Relaxed structures: I4/m Ta4N5(001) on Fm-3m HfN(100)

1 cell of Ta4N5(001) on 5 of HfN(100), with [010] along [01-3]; the film is strained by +4.2% and +4.2% in the plane and −2.2% along its normal. The learned potential PET-MAD placed the film on the substrate, for up to three pairs of terminations. DFT then relaxed up to 6 Å on each side of the interface, with the rest of the substrate held and the rest of the film rigid, and the same atoms of each slab alone.

The interface (30 Hf, 60 N and 24 Ta atoms), relaxed in r2SCAN+rVV10:
114
Lattice="3.192 6.3839 0 -6.3839 3.192 0 0 0 38.4" pbc="T T F"
N -6.377 3.192 7.146
N -3.185 3.192 7.146
N 0.007 3.192 7.146
N -3.185 6.384 7.146
N 0.007 6.384 7.146
Hf -1.591 1.596 7.348
Hf -4.783 4.788 7.348
Hf -1.591 4.788 7.348
Hf 1.601 4.788 7.348
Hf -1.591 7.98 7.348
N -1.592 1.595 9.486
Hf -6.382 3.191 9.507
Hf -3.19 3.191 9.507
Hf 0.002 3.191 9.507
N -4.784 4.787 9.486
N -1.592 4.787 9.486
N 1.6 4.787 9.486
Hf -3.19 6.383 9.507
Hf 0.002 6.383 9.507
N -1.592 7.979 9.486
N 0 0 11.759
Hf -1.596 1.596 11.759
N -3.192 3.192 11.759
N 0 3.192 11.759
Hf -4.788 4.788 11.759
Hf -1.596 4.788 11.759
Hf 1.596 4.788 11.759
N -3.192 6.384 11.759
N 0 6.384 11.759
Hf -1.596 7.98 11.759
N -1.595 1.602 13.998
Hf -6.38 3.194 14.045
Hf -3.193 3.192 14.027
Hf -0.005 3.19 14.045
N -4.789 4.783 13.998
N -1.601 4.789 13.999
N 1.596 4.788 13.977
Hf -3.19 6.379 14.043
Hf -0.002 6.39 14.044
N -1.592 7.979 13.998
Hf 1.595 4.789 16.233
Hf -1.602 1.599 16.267
N -3.193 3.193 16.316
N 0.006 3.192 16.328
Hf -4.784 4.787 16.267
Hf -1.598 4.785 16.27
N -3.193 6.391 16.328
N -0.001 6.379 16.328
N 3.186 6.386 16.329
Hf -1.595 7.985 16.269
N -1.579 1.584 18.535
N -4.807 4.801 18.535
N -1.583 4.806 18.534
N 1.594 4.789 18.48
N -1.611 7.965 18.535
Hf -3.193 3.193 18.639
Hf 0.031 3.226 18.616
Hf -3.221 6.413 18.62
Hf 0.025 6.357 18.621
Hf 3.158 6.353 18.618
N 0.037 0.121 20.746
N -0.041 3.074 20.745
N -3.074 6.358 20.746
N -0.123 6.415 20.747
Ta -1.762 1.671 20.788
Ta -1.671 4.625 20.778
Ta -4.627 4.722 20.791
Ta -1.528 8.141 20.782
N -3.199 3.194 21.003
N -1.458 1.562 22.844
N -4.931 4.819 22.845
Ta -3.362 6.431 22.844
Ta -3.247 9.397 22.849
Ta 0.048 3.365 22.851
N 1.59 4.79 22.852
N -1.567 4.934 22.855
Ta 0.162 6.343 22.851
N -1.629 7.838 22.857
N 0.004 0.12 24.945
Ta -1.736 1.62 24.902
N -0.006 3.075 24.946
N -3.201 3.196 24.924
Ta -1.65 4.595 24.912
Ta -4.667 4.782 24.904
Ta -1.547 8.164 24.914
N -3.067 6.328 24.955
N -0.132 6.439 24.958
N -1.438 1.551 27.045
Ta 0.022 3.341 27.012
N -4.944 4.83 27.043
N 1.592 4.787 27.006
N -1.534 4.934 27.034
Ta 0.182 6.342 27.03
Ta -3.383 6.431 27.027
N -1.666 7.841 27.038
Ta -3.222 9.42 27.011
N 0.011 0.048 29.132
Ta -1.761 1.717 29.132
N -0.011 3.142 29.123
N -3.195 3.191 29.087
Ta -1.703 4.603 29.107
Ta -4.631 4.662 29.125
N -3.124 6.354 29.102
N -0.065 6.412 29.102
Ta -1.492 8.157 29.115
Ta 0.075 3.397 31.047
Ta -3.103 6.173 31.037
Ta -0.058 6.579 31.039
Ta 3.063 6.138 31.051
N -1.454 1.376 31.25
N 1.565 4.804 31.235
N -4.882 5.058 31.23
N -1.472 4.899 31.312
N -1.731 7.864 31.317

The strained slab of I4/m Ta4N5(001) alone (30 N and 24 Ta atoms), relaxed in r2SCAN+rVV10:
54
Lattice="3.192 6.3839 0 -6.3839 3.192 0 0 0 24" pbc="T T F"
N -0.011 0.083 6.642
N -3.254 3.237 6.652
N -2.97 6.292 6.738
N -0.218 3.052 6.758
N -0.116 6.67 6.786
Ta -1.504 1.366 6.913
Ta -1.811 4.619 6.886
Ta -4.804 4.795 6.934
Ta -1.613 8.221 6.923
N -1.632 4.852 8.813
Ta 0.143 6.255 8.835
Ta -3.371 6.494 8.81
N -1.509 1.527 8.887
Ta 0.08 3.43 8.863
N 1.62 4.808 8.884
N -4.9 4.858 8.884
N -1.631 7.906 8.871
Ta -3.245 9.438 8.861
Ta -1.769 1.714 10.925
Ta -1.588 4.642 10.914
Ta -4.659 4.74 10.923
N -3.045 6.314 10.948
N 0.026 0.134 10.968
N 0.004 3.064 10.956
N -3.19 3.226 10.975
N -0.141 6.488 10.957
Ta -1.546 8.175 10.96
N -1.437 1.559 13.049
Ta 0.024 3.349 13.017
N -4.942 4.837 13.048
N 1.594 4.795 13.01
N -1.533 4.941 13.038
Ta 0.184 6.349 13.034
Ta -3.381 6.438 13.031
N -1.665 7.848 13.042
Ta -3.221 9.428 13.016
N 0.012 0.055 15.136
Ta -1.76 1.724 15.137
N -0.01 3.149 15.127
N -3.193 3.198 15.092
Ta -1.702 4.611 15.111
Ta -4.63 4.669 15.129
N -3.122 6.361 15.106
N -0.063 6.419 15.106
Ta -1.491 8.164 15.119
Ta -3.101 6.18 17.042
Ta -0.057 6.586 17.043
Ta 0.077 3.404 17.051
Ta 3.065 6.145 17.055
N 1.567 4.812 17.24
N -4.881 5.065 17.235
N -1.453 1.383 17.254
N -1.471 4.906 17.316
N -1.729 7.871 17.321
